Relaxed structures: P6/mmm YSi2(10-10) on Pm-3m SrTiO3(100)

1 cell of YSi2(10-10) on 1 of SrTiO3(100), with [1-210] along [010]; the film is strained by −1.8% and −4.0% in the plane and +4.2% along its normal. The learned potential PET-MAD placed the film on the substrate, for up to three pairs of terminations. DFT then relaxed up to 6 Å on each side of the interface, with the rest of the substrate held and the rest of the film rigid, and the same atoms of each slab alone.

The interface (15 O, 8 Si, 5 Sr, 5 Ti and 4 Y atoms), relaxed in r2SCAN+rVV10:
37
Lattice="3.902 0 0 0 3.902 0 0 0 46.08" pbc="T T F"
O 1.948 1.948 6.779
Sr 0.004 0.002 6.987
O 3.901 1.949 8.725
Ti 1.952 1.952 8.679
O 1.95 3.9 8.724
Sr 0.002 0.001 10.733
O 1.95 1.949 10.69
O 1.951 0 12.625
O 0 1.951 12.625
Ti 1.951 1.951 12.625
Sr 0 0 14.576
O 1.951 1.951 14.576
O 1.951 0 16.527
O 0 1.951 16.527
Ti 1.951 1.951 16.527
Sr 0 0 18.478
O 1.951 1.951 18.478
O 0 1.948 20.42
Ti 1.95 1.959 20.423
O 1.951 3.901 20.438
Sr 0.001 0.011 22.357
O 1.951 1.952 22.376
O 3.901 1.942 24.183
Ti 1.95 1.973 24.314
O 1.95 3.896 24.47
Si 3.901 1.943 26.011
Y 1.95 3.9 27.006
Si 3.9 1.95 28.464
Si 1.949 1.952 29.78
Y 3.9 0.001 31.044
Si 1.949 1.954 32.181
Si 3.899 1.948 33.466
Y 1.95 0 34.581
Si 3.9 1.952 35.803
Si 1.948 1.953 37.086
Y 3.898 3.901 38.256
Si 1.944 1.948 39.378

The strained slab of P6/mmm YSi2(10-10) alone (8 Si and 4 Y atoms), relaxed in r2SCAN+rVV10:
12
Lattice="3.902 0 0 0 3.902 0 0 0 26.88" pbc="T T F"
Si 3.895 1.96 6.803
Y 1.944 0.009 7.944
Si 3.895 1.96 9.086
Si 1.944 1.96 10.403
Y 3.896 0.01 11.637
Si 1.945 1.963 12.797
Si 3.895 1.956 14.082
Y 1.946 0.008 15.197
Si 3.896 1.96 16.418
Si 1.944 1.961 17.701
Y 3.894 0.007 18.871
Si 1.94 1.956 19.994

The interface (15 O, 8 Si, 5 Sr, 5 Ti and 4 Y atoms), relaxed in r2SCAN+rVV10:
37
Lattice="3.902 0 0 0 3.902 0 0 0 46.08" pbc="T T F"
O 1.989 0.034 6.619
O 0.046 1.979 6.625
Ti 1.89 1.905 6.713
Sr 3.867 3.886 8.453
O 1.97 1.957 8.553
O 1.979 0.001 10.504
Ti 1.908 1.948 10.521
O 0.022 1.952 10.504
Sr 0 0 12.443
O 1.951 1.951 12.443
O 1.951 0 14.394
O 0 1.951 14.394
Ti 1.951 1.951 14.394
Sr 0 0 16.345
O 1.951 1.951 16.345
O 1.951 0 18.296
O 0 1.951 18.296
Ti 1.951 1.951 18.296
Sr 0 3.901 20.199
O 1.952 1.952 20.268
O 1.952 0.001 22.238
O 0.001 1.952 22.236
Ti 1.952 1.951 22.176
Sr 0.001 0.001 23.993
O 1.952 1.952 24.241
Si 1.953 1.952 25.995
Y 0.003 0.003 27.57
Si 1.955 1.954 28.549
Si 0.004 1.953 29.945
Y 1.955 0.002 31.188
Si 0.004 1.955 32.341
Si 1.954 1.949 33.625
Y 0.005 0.001 34.74
Si 1.956 1.953 35.962
Si 0.004 1.954 37.245
Y 1.954 0 38.415
Si 3.902 1.949 39.537
